Relaxed point defects in BiAgCl4 (P2/c)

Each is one defect in a periodic cell, named by the atoms that it adds and removes. Nearby atoms may have rearranged, and its site needn't be the most stable one. Unless it was free, the lattice is the bulk crystal's, which may come from another functional.

One Bi vacancy (Ag12Bi11Cl48, net moment 1.1 μB), relaxed in r2SCAN:
71
Lattice="6.4404 -7.7564 -6.8735 6.4404 7.7564 -6.8735 18.7393 0 -0.113" pbc="T T T"
Bi 19.029 1.227 -12.14
Bi 25.373 1.228 -12.052
Cl 20.535 -0.921 -10.882
Cl 26.817 -0.947 -10.861
Cl 20.632 2.94 -10.949
Cl 14.252 -0.909 -10.763
Cl 26.818 3.013 -10.829
Cl 14.724 3.251 -10.813
Cl 17.445 -3.013 -9.877
Cl 23.683 -3.016 -9.914
Cl 23.744 0.812 -9.879
Cl 17.404 0.926 -9.945
Cl 11.116 -3.045 -9.817
Cl 11.176 0.727 -9.726
Bi 12.651 -1.135 -8.815
Ag 22.166 -4.962 -8.669
Bi 25.252 -1.276 -8.657
Bi 18.905 -1.199 -8.718
Ag 15.799 2.794 -8.65
Ag 22.142 2.791 -8.686
Ag 9.479 -5.091 -8.623
Ag 15.822 -4.967 -8.633
Ag 9.744 2.667 -8.583
Cl 20.461 -2.936 -7.569
Cl 8.047 -7.029 -7.479
Cl 20.446 0.973 -7.544
Cl 14.218 -6.946 -7.439
Cl 20.559 -6.829 -7.373
Cl 8.093 -3.049 -7.364
Cl 7.979 0.858 -7.373
Cl 14.142 0.952 -7.429
Cl 8.108 4.711 -7.388
Cl 14.282 4.739 -7.405
Cl 20.519 4.744 -7.443
Cl 14.522 -3.039 -7.347
Cl 23.712 6.846 -6.554
Cl 11.146 -4.743 -6.49
Cl 23.24 -4.503 -6.505
Cl 23.622 -0.819 -6.483
Cl 17.217 2.926 -6.497
Cl 23.579 3.013 -6.489
Cl 11.146 6.807 -6.458
Cl 17.329 -4.814 -6.369
Cl 17.354 -0.9 -6.439
Cl 17.428 6.835 -6.437
Cl 11.082 -0.918 -6.178
Cl 11.031 2.996 -6.248
Ag 21.958 -2.773 -5.278
Bi 18.928 1.196 -5.271
Ag 22.132 5.087 -5.32
Ag 9.565 -2.774 -5.168
Ag 15.76 -2.813 -5.221
Bi 12.594 1.197 -5.175
Bi 6.392 1.254 -5.166
Ag 15.762 4.973 -5.223
Ag 9.39 5.089 -5.124
Cl 20.44 -0.919 -4.267
Cl 20.492 2.995 -4.198
Cl 14.169 -0.901 -4.007
Cl 7.902 -0.82 -3.962
Cl 7.944 3.014 -3.954
Cl 14.307 2.926 -3.948
Cl 17.002 -3.037 -3.098
Cl 4.69 -3.05 -2.969
Cl 4.805 0.857 -2.958
Cl 17.38 0.951 -3.015
Cl 11.062 -2.937 -2.876
Cl 11.076 0.974 -2.9
Bi 6.271 -1.277 -1.788
Bi 12.617 -1.198 -1.728
Bi 18.871 -1.135 -1.63
